Relaxed structures from a DFT study of Sc(CH3C(CH2)CH3)Cl2 adsorbed on Al/Sc-terminated Al3Sc(111)

They can include metastable forms and reference structures, such as a clean host or a free molecule. Learned potentials proposed many of the starting structures, and made any amorphous part.

A slab (Al48C4Cl2H8Sc17), relaxed in rev-vdW-DF2 with the first 32 atoms held:
79
Lattice="11.5808 0 0 -5.7904 10.0292 0 0 0 27.5" pbc="T T F"
Sc 0 0 6
Al 2.895 0 6
Sc 5.79 0 6
Al 8.686 0 6
Al -1.448 2.507 6
Al 1.448 2.507 6
Al 4.343 2.507 6
Al 7.238 2.507 6
Sc -2.895 5.015 6
Al 0 5.015 6
Sc 2.895 5.015 6
Al 5.79 5.015 6
Al -4.343 7.522 6
Al -1.448 7.522 6
Al 1.448 7.522 6
Al 4.343 7.522 6
Al 1.448 0.836 8.364
Al 4.343 0.836 8.364
Al 7.238 0.836 8.364
Al 10.133 0.836 8.364
Sc 0 3.343 8.364
Al 2.895 3.343 8.364
Sc 5.79 3.343 8.364
Al 8.686 3.343 8.364
Al -1.448 5.85 8.364
Al 1.448 5.85 8.364
Al 4.343 5.85 8.364
Al 7.238 5.85 8.364
Sc -2.895 8.358 8.364
Al 0 8.358 8.364
Sc 2.895 8.358 8.364
Al 5.79 8.358 8.364
Sc 2.877 1.664 10.676
Al 5.803 1.665 10.746
Sc 8.688 1.675 10.709
Al 4.336 4.203 10.746
Sc -0.005 6.686 10.705
Sc 5.786 6.694 10.709
Al -0.01 1.711 10.766
Al -1.418 4.174 10.773
Al 1.425 4.183 10.807
Al 7.205 4.165 10.775
Al -2.889 6.72 10.768
Al 2.88 6.706 10.83
Al -4.324 9.171 10.756
Al -1.454 9.178 10.799
Al 1.448 9.178 10.821
Al 4.293 9.171 10.777
Al 4.337 2.522 12.896
Al 7.296 2.528 13.149
Sc -2.883 5.026 13.101
Al 5.831 5.047 13.146
Sc 5.775 10.025 13.055
Al -1.421 2.534 13.229
Al 1.39 2.474 13.181
Al 0.004 5.002 13.248
Al -4.318 7.545 13.206
Al -1.447 7.542 13.238
Al 4.319 7.552 13.221
Al -2.961 9.989 13.159
Al 2.9 9.998 13.209
Sc 5.769 0.079 13.327
Sc 2.952 4.967 13.341
Al 1.447 7.534 13.281
Sc 5.416 3.127 15.35
H -2.952 5.902 15.476
Cl 5.413 0.726 15.875
Cl 3.373 4.401 15.893
H 9.064 4.216 16.011
H 6.377 6.841 16.112
C -2.962 5.174 16.317
C 7.241 5.028 16.879
H -2.298 5.631 17.072
C 6.468 6.295 17.069
H 7.399 2.925 17.247
C 6.766 3.819 17.286
H 5.463 6.122 17.472
H 7.022 6.964 17.751
H 5.841 3.755 17.874

A slab (Al48C4Cl2H8Sc17), relaxed in rev-vdW-DF2 with the first 32 atoms held:
79
Lattice="11.5808 0 0 -5.7904 10.0292 0 0 0 27.5" pbc="T T F"
Sc 0 0 6
Al 2.895 0 6
Sc 5.79 0 6
Al 8.686 0 6
Al -1.448 2.507 6
Al 1.448 2.507 6
Al 4.343 2.507 6
Al 7.238 2.507 6
Sc -2.895 5.015 6
Al 0 5.015 6
Sc 2.895 5.015 6
Al 5.79 5.015 6
Al -4.343 7.522 6
Al -1.448 7.522 6
Al 1.448 7.522 6
Al 4.343 7.522 6
Al 1.448 0.836 8.364
Al 4.343 0.836 8.364
Al 7.238 0.836 8.364
Al 10.133 0.836 8.364
Sc 0 3.343 8.364
Al 2.895 3.343 8.364
Sc 5.79 3.343 8.364
Al 8.686 3.343 8.364
Al -1.448 5.85 8.364
Al 1.448 5.85 8.364
Al 4.343 5.85 8.364
Al 7.238 5.85 8.364
Sc -2.895 8.358 8.364
Al 0 8.358 8.364
Sc 2.895 8.358 8.364
Al 5.79 8.358 8.364
Sc 2.894 1.673 10.692
Sc 8.685 1.68 10.685
Sc -0.01 6.682 10.69
Sc 5.797 6.683 10.673
Al 0.005 1.687 10.841
Al 5.787 1.715 10.767
Al -1.42 4.164 10.795
Al 1.436 4.168 10.846
Al 4.344 4.172 10.808
Al 7.224 4.163 10.777
Al -2.887 6.708 10.779
Al 2.875 6.669 10.759
Al -4.335 9.197 10.805
Al -1.487 9.174 10.769
Al 1.479 9.174 10.762
Al 4.346 9.218 10.757
Al 4.213 7.594 12.918
Sc 5.781 0.006 13.047
Al 5.836 4.922 13.129
Sc -2.888 5.009 13.141
Al -4.235 7.534 13.123
Al 8.625 0.006 13.182
Al -1.42 2.508 13.225
Al 4.358 2.502 13.208
Al 7.24 2.489 13.21
Al 0.011 4.993 13.246
Al -1.431 7.527 13.24
Al 1.415 7.573 13.187
Al -2.88 10.022 13.209
Al 1.447 2.509 13.279
Sc 2.965 5.07 13.347
Sc 5.778 9.946 13.335
Sc 5.471 6.891 15.278
H 8.647 4.097 15.454
Cl 3.46 5.588 15.887
Cl 5.548 9.28 15.874
H -2.463 5.79 15.957
H 6.381 3.213 16.15
C 8.665 4.842 16.284
C 7.3 5.014 16.869
H -2.24 4.385 17.028
C 6.521 3.759 17.101
C 6.836 6.239 17.235
H -4.108 7.128 17.153
H 5.536 3.948 17.545
H 7.094 3.085 17.76
H 5.917 6.332 17.826

A slab (Al48C4Cl2H8Sc17), relaxed in rev-vdW-DF2 with the first 32 atoms held:
79
Lattice="11.5808 0 0 -5.7904 10.0292 0 0 0 27.5" pbc="T T F"
Sc 0 0 6
Al 2.895 0 6
Sc 5.79 0 6
Al 8.686 0 6
Al -1.448 2.507 6
Al 1.448 2.507 6
Al 4.343 2.507 6
Al 7.238 2.507 6
Sc -2.895 5.015 6
Al 0 5.015 6
Sc 2.895 5.015 6
Al 5.79 5.015 6
Al -4.343 7.522 6
Al -1.448 7.522 6
Al 1.448 7.522 6
Al 4.343 7.522 6
Al 1.448 0.836 8.364
Al 4.343 0.836 8.364
Al 7.238 0.836 8.364
Al 10.133 0.836 8.364
Sc 0 3.343 8.364
Al 2.895 3.343 8.364
Sc 5.79 3.343 8.364
Al 8.686 3.343 8.364
Al -1.448 5.85 8.364
Al 1.448 5.85 8.364
Al 4.343 5.85 8.364
Al 7.238 5.85 8.364
Sc -2.895 8.358 8.364
Al 0 8.358 8.364
Sc 2.895 8.358 8.364
Al 5.79 8.358 8.364
Al 0.012 1.666 10.746
Sc 2.9 1.673 10.704
Sc 8.672 1.666 10.685
Al -1.455 4.202 10.744
Sc -0.003 6.695 10.71
Sc 5.782 6.685 10.713
Al 5.783 1.711 10.766
Al 1.413 4.164 10.758
Al 4.375 4.171 10.768
Al 7.215 4.183 10.808
Al -2.912 6.705 10.831
Al 2.901 6.725 10.765
Al -4.343 9.176 10.821
Al -1.497 9.171 10.779
Al 1.466 9.174 10.757
Al 4.337 9.178 10.799
Al -1.443 2.53 12.915
Al 1.503 2.517 13.119
Al 0.033 5.043 13.121
Sc 2.893 5.018 13.067
Sc -0.016 10.027 13.056
Al 4.364 2.536 13.23
Al 7.178 2.478 13.185
Al 1.472 7.543 13.218
Al -1.47 7.555 13.219
Al -2.89 9.997 13.21
Al 2.83 9.987 13.159
Sc -0.022 0.075 13.322
Sc -2.839 4.969 13.343
Al 5.78 5.001 13.268
Al -4.345 7.534 13.281
Al 4.331 7.527 13.269
Sc -0.281 3.162 15.355
H 2.326 5.234 15.792
Cl -0.381 0.732 15.851
Cl -2.358 4.423 15.874
H 3.238 3.099 16.405
C 1.428 5.009 16.374
H 0.678 5.802 16.428
H 2.089 1.851 16.956
C 2.465 2.869 17.152
C 1.362 3.894 17.152
H -0.338 2.745 17.935
C 0.239 3.673 18.135
H 2.935 2.838 18.15
H -0.46 4.518 18.174
H 0.662 3.514 19.141

A slab (Al48C4Cl2H8Sc17), relaxed in rev-vdW-DF2 with the first 32 atoms held:
79
Lattice="11.5808 0 0 -5.7904 10.0292 0 0 0 27.5" pbc="T T F"
Sc 0 0 6
Al 2.895 0 6
Sc 5.79 0 6
Al 8.686 0 6
Al -1.448 2.507 6
Al 1.448 2.507 6
Al 4.343 2.507 6
Al 7.238 2.507 6
Sc -2.895 5.015 6
Al 0 5.015 6
Sc 2.895 5.015 6
Al 5.79 5.015 6
Al -4.343 7.522 6
Al -1.448 7.522 6
Al 1.448 7.522 6
Al 4.343 7.522 6
Al 1.448 0.836 8.364
Al 4.343 0.836 8.364
Al 7.238 0.836 8.364
Al 10.133 0.836 8.364
Sc 0 3.343 8.364
Al 2.895 3.343 8.364
Sc 5.79 3.343 8.364
Al 8.686 3.343 8.364
Al -1.448 5.85 8.364
Al 1.448 5.85 8.364
Al 4.343 5.85 8.364
Al 7.238 5.85 8.364
Sc -2.895 8.358 8.364
Al 0 8.358 8.364
Sc 2.895 8.358 8.364
Al 5.79 8.358 8.364
Al 0.012 1.663 10.746
Sc 2.896 1.674 10.706
Sc 8.667 1.665 10.675
Al -1.452 4.202 10.748
Sc -0.003 6.696 10.711
Sc 5.785 6.687 10.706
Al 5.78 1.711 10.763
Al 1.415 4.165 10.775
Al 4.371 4.175 10.767
Al 7.216 4.183 10.803
Al -2.91 6.706 10.829
Al 2.901 6.724 10.775
Al -4.343 9.178 10.823
Al -1.497 9.171 10.777
Al 1.467 9.172 10.759
Al 4.337 9.178 10.802
Al -1.449 2.513 12.898
Al 1.5 2.531 13.149
Sc 2.91 5.021 13.102
Al 0.041 5.052 13.145
Sc -0.014 10.023 13.056
Al 4.375 2.531 13.196
Al 7.179 2.474 13.176
Al 5.799 5 13.23
Al 1.472 7.539 13.237
Al -1.469 7.552 13.223
Al -2.89 9.997 13.206
Al 2.832 9.99 13.164
Sc -0.019 0.08 13.336
Sc -2.839 4.966 13.334
Al -4.343 7.534 13.28
Al 4.343 7.538 13.255
Sc -0.379 3.141 15.35
H 3.642 4.505 15.467
Cl -0.336 0.731 15.886
Cl -2.433 4.378 15.886
H 2.411 5.733 16.015
H 3.31 2.083 16.1
C 3.014 4.862 16.314
C 2.194 3.746 16.878
C 2.898 2.439 17.062
H 3.75 5.202 17.065
H 0.458 4.942 17.25
C 0.911 3.944 17.287
H 2.245 1.661 17.476
H 3.764 2.578 17.733
H 0.391 3.178 17.874

A slab (Al48C4Cl2H8Sc17), relaxed in rev-vdW-DF2 with the first 32 atoms held:
79
Lattice="11.5808 0 0 -5.7904 10.0292 0 0 0 27.5" pbc="T T F"
Sc 0 0 6
Al 2.895 0 6
Sc 5.79 0 6
Al 8.686 0 6
Al -1.448 2.507 6
Al 1.448 2.507 6
Al 4.343 2.507 6
Al 7.238 2.507 6
Sc -2.895 5.015 6
Al 0 5.015 6
Sc 2.895 5.015 6
Al 5.79 5.015 6
Al -4.343 7.522 6
Al -1.448 7.522 6
Al 1.448 7.522 6
Al 4.343 7.522 6
Al 1.448 0.836 8.364
Al 4.343 0.836 8.364
Al 7.238 0.836 8.364
Al 10.133 0.836 8.364
Sc 0 3.343 8.364
Al 2.895 3.343 8.364
Sc 5.79 3.343 8.364
Al 8.686 3.343 8.364
Al -1.448 5.85 8.364
Al 1.448 5.85 8.364
Al 4.343 5.85 8.364
Al 7.238 5.85 8.364
Sc -2.895 8.358 8.364
Al 0 8.358 8.364
Sc 2.895 8.358 8.364
Al 5.79 8.358 8.364
Sc 2.902 1.668 10.673
Sc 8.676 1.667 10.69
Sc 0 6.695 10.685
Sc 5.79 6.687 10.692
Al -0.02 1.654 10.759
Al 5.799 1.693 10.779
Al -1.416 4.159 10.762
Al 1.451 4.203 10.758
Al 4.351 4.182 10.806
Al 7.199 4.159 10.769
Al -2.899 6.729 10.767
Al 2.901 6.701 10.841
Al -4.341 9.186 10.807
Al -1.461 9.177 10.777
Al 1.475 9.178 10.795
Al 4.331 9.182 10.846
Al 1.318 2.578 12.919
Sc 8.677 5.02 13.047
Al 4.451 2.518 13.124
Al -2.848 9.935 13.128
Sc 0.008 10.024 13.14
Al 7.255 2.513 13.239
Al 10.101 2.557 13.187
Al -0.06 5.02 13.182
Al 5.806 5.007 13.209
Al -4.327 7.516 13.207
Al -1.444 7.504 13.209
Al 1.475 7.522 13.226
Al 2.906 10.007 13.245
Sc 0.07 0.054 13.346
Sc 2.883 4.931 13.337
Al 4.343 7.522 13.279
Sc 2.575 1.869 15.28
H -0.002 9.13 15.453
Cl 0.564 0.566 15.887
Cl 2.655 4.258 15.877
H 6.22 0.802 15.963
H -2.255 8.203 16.119
C -0.006 9.873 16.284
C -1.378 10.015 16.862
H 0.674 9.428 17.032
C -2.136 8.745 17.075
C 3.926 1.199 17.239
H 4.55 2.098 17.175
H -3.13 8.912 17.51
H -1.559 8.076 17.736
H 3.001 1.269 17.825
